Relaxed point defects in ScN3Be3 (P63/mmc)

Each is one defect in a periodic cell, named by the atoms that it adds and removes. Nearby atoms may have rearranged, and its site needn't be the most stable one. Unless it was free, the lattice is the bulk crystal's, which may come from another functional.

One N vacancy (Be54N53Sc18), relaxed in r2SCAN:
125
Lattice="-8.9069 0 0 4.4535 -7.7136 0 0 0 14.895" pbc="T T T"
Sc 0 -5.141 0.021
Sc -1.483 -2.572 0.021
Sc 1.483 -2.572 0.021
N -1.499 -6.011 1.36
N 1.499 -6.011 1.36
N -5.921 -3.435 1.36
N -2.986 -3.435 1.36
N 0 -3.428 1.39
N -4.453 -0.857 1.362
N -7.419 -0.839 1.36
N -1.487 -0.839 1.36
Be -2.763 -6.975 2.116
Be 2.763 -6.975 2.116
Be 0 -6.873 2.083
Be -1.52 -4.306 2.085
Be 1.52 -4.306 2.085
Be -4.453 -4.048 2.116
Be -5.923 -1.706 2.083
Be -2.983 -1.706 2.083
Be 0 -1.673 2.085
Be -4.453 -5.999 3.62
Be 0 -3.428 3.647
N -2.964 -6.859 3.722
N 0 -6.857 3.738
N 2.964 -6.859 3.722
N -4.453 -4.28 3.722
N -1.482 -4.284 3.736
N 1.482 -4.284 3.736
N -5.938 -1.714 3.738
N -2.969 -1.714 3.738
N 0 -1.717 3.736
Be -1.475 -5.987 3.816
Be 1.475 -5.987 3.816
Be -5.953 -3.426 3.816
Be -2.954 -3.426 3.816
Be -7.428 -0.872 3.816
Be -4.453 -0.857 3.765
Be -1.479 -0.872 3.816
Be 0 -6.864 5.392
Be -2.991 -6.844 5.381
Be 2.991 -6.844 5.381
Be -4.453 -4.31 5.381
Be -1.461 -4.272 5.39
Be 1.461 -4.272 5.39
Be -5.931 -1.71 5.392
Be -2.976 -1.71 5.392
Be 0 -1.742 5.39
N -4.453 -5.999 6.091
N -1.484 -5.998 6.07
N 1.484 -5.998 6.07
N -5.939 -3.428 6.07
N -2.968 -3.428 6.07
N 0 -3.428 6.109
N -7.423 -0.858 6.07
N -4.453 -0.857 6.085
N -1.484 -0.858 6.07
Sc -1.486 -7.713 7.445
Sc 1.486 -7.713 7.445
Sc -2.968 -5.142 7.447
Sc 2.968 -5.142 7.447
Sc -4.453 -2.573 7.445
Sc 0 -0.001 7.447
Sc 0 -5.143 7.455
Sc -7.422 -2.571 7.455
Sc -1.485 -2.571 7.455
N -2.969 -6.857 8.8
N 0 -6.858 8.804
N 2.969 -6.857 8.8
N -4.453 -4.285 8.8
N -1.486 -4.286 8.811
N 1.486 -4.286 8.811
N -5.937 -1.713 8.804
N -2.97 -1.713 8.804
N 0 -1.713 8.811
Be -4.453 -5.999 9.514
Be -1.49 -6.004 9.512
Be 1.49 -6.004 9.512
Be -5.931 -3.431 9.512
Be -2.976 -3.431 9.512
Be 0 -3.428 9.515
Be -7.421 -0.85 9.512
Be -4.453 -0.857 9.508
Be -1.486 -0.85 9.512
Be 0 -6.857 11.149
Be -1.485 -4.286 11.141
Be 1.485 -4.286 11.141
Be -5.938 -1.714 11.149
Be -2.969 -1.714 11.149
Be 0 -1.713 11.141
Be -2.97 -6.856 11.177
Be 2.97 -6.856 11.177
N -4.453 -5.999 11.167
N -1.484 -5.999 11.165
N 1.484 -5.999 11.165
Be -4.453 -4.287 11.177
N -5.938 -3.428 11.165
N -2.968 -3.428 11.165
N 0 -3.428 11.17
N -7.423 -0.857 11.165
N -4.453 -0.857 11.161
N -1.484 -0.857 11.165
Be -4.453 -5.999 12.823
Be -1.469 -5.999 12.816
Be 1.469 -5.999 12.816
Be -5.946 -3.416 12.816
Be -2.961 -3.416 12.816
Be 0 -3.428 12.828
Be -7.416 -0.871 12.816
Be -4.453 -0.857 12.808
Be -1.491 -0.871 12.816
N -2.97 -6.856 13.526
N 0 -6.852 13.525
N 2.97 -6.856 13.526
N -4.453 -4.287 13.526
N -1.483 -4.284 13.546
N 1.483 -4.284 13.546
N -5.942 -1.717 13.525
N -2.965 -1.717 13.525
N 0 -1.716 13.546
Sc -2.948 -5.131 14.852
Sc 2.948 -5.131 14.852
Sc -4.453 -2.568 14.865
Sc -5.935 -0.002 14.865
Sc -2.972 -0.002 14.865
Sc 0 -0.024 14.852
